Relaxed structures: Cmcm ScSi(001) on P63mc AlN(10-10)

4 cells of ScSi(001) on 5 of AlN(10-10), with [100] along [2-423]; the film is strained by +0.1% and −2.3% in the plane and +0.5% along its normal. The learned potential PET-MAD placed the film on the substrate, for up to three pairs of terminations. DFT then relaxed up to 6 Å on each side of the interface, with the rest of the substrate held and the rest of the film rigid, and the same atoms of each slab alone.

The interface (70 Al, 70 N, 28 Sc and 28 Si atoms), relaxed in r2SCAN+rVV10:
196
Lattice="-6.2031 4.9718 0 -3.1016 -9.9436 0 0 0 44.8" pbc="T T F"
N -6.205 -6.856 7.286
N -3.103 -6.856 7.286
N -6.205 -1.884 7.286
N -3.103 -1.884 7.286
N -6.205 3.088 7.286
Al -6.206 -5.106 7.482
Al -3.104 -5.106 7.482
Al -6.206 -0.134 7.482
Al -3.104 -0.134 7.482
Al -6.206 4.838 7.482
Al -4.653 -7.439 8.052
N -7.757 -4.367 8.115
N -4.655 -4.367 8.115
N -1.553 -4.367 8.115
Al -7.755 -2.468 8.052
Al -4.653 -2.468 8.052
Al -1.552 -2.468 8.052
N -4.655 0.605 8.115
N -1.553 0.605 8.115
Al -4.653 2.504 8.052
N -4.654 -6.879 9.925
N -7.755 -1.907 9.925
N -4.654 -1.907 9.925
N -1.552 -1.907 9.925
N -4.654 3.065 9.925
Al -7.755 -4.994 9.961
Al -4.654 -4.994 9.961
Al -7.755 -0.022 9.961
Al -4.654 -0.022 9.961
Al -1.552 -0.023 9.961
N -3.103 -9.357 10.811
Al -6.204 -7.454 10.807
Al -3.103 -7.454 10.807
N -6.205 -4.386 10.811
N -3.103 -4.386 10.811
Al -6.204 -2.482 10.807
Al -3.103 -2.482 10.807
N -6.205 0.586 10.811
N -3.103 0.586 10.811
Al -6.204 2.49 10.807
N -6.203 -6.878 12.606
N -3.102 -6.878 12.606
Al -6.203 -4.98 12.606
Al -3.102 -4.98 12.606
N -6.203 -1.906 12.606
N -3.102 -1.906 12.606
Al -6.203 -0.008 12.606
Al -3.102 -0.008 12.606
N -6.203 3.066 12.606
Al -6.203 4.963 12.606
Al -4.652 -7.466 13.501
N -7.754 -4.392 13.501
N -4.652 -4.392 13.501
N -1.551 -4.392 13.501
Al -7.754 -2.494 13.501
Al -4.652 -2.494 13.501
Al -1.551 -2.494 13.501
N -4.652 0.58 13.501
N -1.551 0.58 13.501
Al -4.652 2.478 13.501
N -4.652 -6.878 15.292
Al -7.754 -4.98 15.292
Al -4.652 -4.98 15.292
N -7.754 -1.906 15.292
N -4.652 -1.906 15.292
N -1.551 -1.906 15.292
Al -7.754 -0.008 15.292
Al -4.652 -0.008 15.292
Al -1.551 -0.008 15.292
N -4.652 3.066 15.292
N -3.102 -9.364 16.187
Al -3.102 -7.466 16.187
N -6.203 -4.392 16.187
N -3.102 -4.392 16.187
Al -6.203 -2.494 16.187
Al -3.102 -2.494 16.187
N -6.203 0.58 16.187
N -3.102 0.58 16.187
Al -6.203 2.478 16.187
Al -3.102 2.478 16.187
N -6.203 -6.878 17.978
N -3.102 -6.878 17.978
Al -6.203 -4.98 17.978
Al -3.102 -4.98 17.978
N -6.203 -1.906 17.978
N -3.102 -1.906 17.978
Al -6.203 -0.008 17.978
Al -3.102 -0.008 17.978
N -6.203 3.066 17.978
Al -6.203 4.963 17.978
Al -4.652 -7.466 18.873
N -7.754 -4.392 18.873
N -4.652 -4.392 18.873
N -1.551 -4.392 18.873
Al -7.754 -2.494 18.873
Al -4.652 -2.494 18.873
Al -1.551 -2.494 18.873
N -4.652 0.58 18.873
N -1.551 0.58 18.873
Al -4.652 2.478 18.873
N -4.653 -6.868 20.639
Al -1.552 -0.02 20.648
Al -7.76 -4.976 20.675
Al -4.639 -4.975 20.664
N -7.766 -1.905 20.663
N -4.645 -1.898 20.657
N -1.546 -1.917 20.68
Al -7.75 -0.002 20.692
Al -4.666 0.001 20.676
N -4.662 3.065 20.677
Al -3.13 -7.469 21.538
N -6.193 -4.378 21.532
Al -6.2 -2.486 21.525
N -3.093 0.578 21.524
Al -3.086 2.471 21.526
N -3.128 -9.372 21.57
N -3.093 -4.398 21.604
Al -3.106 -2.508 21.558
N -6.209 0.588 21.628
Al -6.202 2.474 21.59
N -6.142 -6.862 23.284
N -3.159 -6.866 23.327
Al -6.148 -4.99 23.313
N -6.214 -1.864 23.294
N -3.111 -1.901 23.349
Al -3.09 -0.004 23.306
Al -3.125 -4.979 23.435
Al -0.094 -0.002 23.382
N -6.214 3.07 23.446
Al -6.152 0.017 23.48
N -7.762 -4.416 24.053
Al -7.78 -2.512 24.076
Al -4.702 -2.461 24.222
Al -1.606 -2.512 24.249
N -4.55 0.622 24.24
Al -4.558 2.47 24.196
Al -4.659 -7.476 24.306
N -4.666 -4.339 24.256
N -1.622 0.576 24.338
N -1.568 -4.428 24.407
Si -7.702 -4.208 25.836
Sc -3.179 0.6 26.135
Si -1.376 -3.88 26.286
Si -6.507 -6.535 26.357
Sc -4.737 -4.348 26.408
Si -4.873 -1.527 26.521
Sc -6.22 3.431 26.585
Sc -7.622 -1.73 26.75
Sc -4.491 -7.166 28.188
Si -2.777 -5.023 28.218
Sc -2.902 -2.185 28.281
Si -1.255 -0.006 28.269
Sc -5.998 0.273 28.32
Si -4.278 2.34 28.259
Sc -7.549 -4.724 28.353
Si -5.75 -2.644 28.392
Si -3.289 -8.799 30.106
Si -6.362 -6.387 30.131
Sc -4.606 -4.315 30.144
Si -1.724 -3.859 30.13
Sc -7.745 -1.774 30.09
Sc -6.211 3.213 30.083
Si -4.803 -1.387 30.169
Sc -3.067 0.694 30.168
Sc -4.47 -7.159 31.98
Si -2.727 -5.092 31.98
Sc -7.572 -4.673 31.98
Si -5.828 -2.606 31.98
Sc -2.919 -2.187 31.98
Si -1.176 -0.12 31.98
Sc -6.021 0.299 31.98
Si -4.277 2.366 31.98
Si -3.292 -8.864 33.794
Si -6.394 -6.378 33.794
Sc -4.648 -4.3 33.801
Si -1.742 -3.892 33.794
Sc -7.749 -1.814 33.801
Si -4.843 -1.406 33.794
Sc -3.097 0.671 33.801
Sc -6.198 3.157 33.801
Si -2.725 -5.087 35.645
Si -5.827 -2.602 35.645
Si -1.175 -0.116 35.645
Si -4.276 2.37 35.645
Sc -4.485 -7.18 35.66
Sc -7.586 -4.694 35.66
Sc -2.934 -2.209 35.66
Sc -6.035 0.277 35.66
Sc -4.629 -4.277 37.438
Sc -7.731 -1.791 37.438
Sc -3.078 0.695 37.438
Sc -6.18 3.181 37.438
Si -3.397 -8.987 37.555
Si -6.499 -6.501 37.555
Si -1.846 -4.015 37.555
Si -4.948 -1.529 37.555

The strained slab of Cmcm ScSi(001) alone (28 Sc and 28 Si atoms), relaxed in r2SCAN+rVV10:
56
Lattice="-6.2031 4.9718 0 -3.1016 -9.9436 0 0 0 25.6" pbc="T T F"
Si -3.438 -9.006 7.161
Si -6.539 -6.52 7.161
Si -1.887 -4.034 7.161
Si -4.988 -1.548 7.161
Sc -4.656 -4.3 7.292
Sc -7.757 -1.814 7.292
Sc -3.105 0.672 7.292
Sc -6.207 3.158 7.292
Sc -4.519 -7.201 9.069
Si -2.744 -5.094 9.081
Sc -7.62 -4.715 9.069
Si -5.845 -2.608 9.081
Sc -2.968 -2.229 9.069
Si -1.193 -0.123 9.081
Sc -6.07 0.257 9.069
Si -4.295 2.363 9.081
Sc -4.668 -4.305 10.943
Sc -7.77 -1.819 10.943
Sc -3.117 0.667 10.943
Sc -6.219 3.153 10.943
Si -3.314 -8.864 10.957
Si -6.416 -6.378 10.957
Si -1.764 -3.892 10.957
Si -4.865 -1.406 10.957
Sc -4.506 -7.185 12.803
Si -2.763 -5.118 12.802
Sc -7.608 -4.699 12.803
Si -5.865 -2.632 12.802
Sc -2.956 -2.214 12.803
Si -1.212 -0.146 12.802
Sc -6.057 0.272 12.803
Si -4.314 2.34 12.802
Si -3.329 -8.89 14.617
Si -6.431 -6.405 14.617
Sc -4.684 -4.327 14.623
Si -1.778 -3.919 14.617
Sc -7.786 -1.841 14.623
Si -4.88 -1.433 14.617
Sc -3.133 0.645 14.623
Sc -6.235 3.131 14.623
Sc -4.521 -7.207 16.482
Si -2.762 -5.114 16.467
Sc -7.623 -4.721 16.482
Si -5.863 -2.628 16.467
Sc -2.97 -2.235 16.482
Si -1.211 -0.142 16.467
Sc -6.072 0.251 16.482
Si -4.313 2.344 16.467
Sc -4.666 -4.303 18.26
Sc -7.767 -1.817 18.26
Sc -3.115 0.668 18.26
Sc -6.216 3.154 18.26
Si -3.434 -9.013 18.378
Si -6.535 -6.527 18.378
Si -1.883 -4.041 18.378
Si -4.984 -1.555 18.378
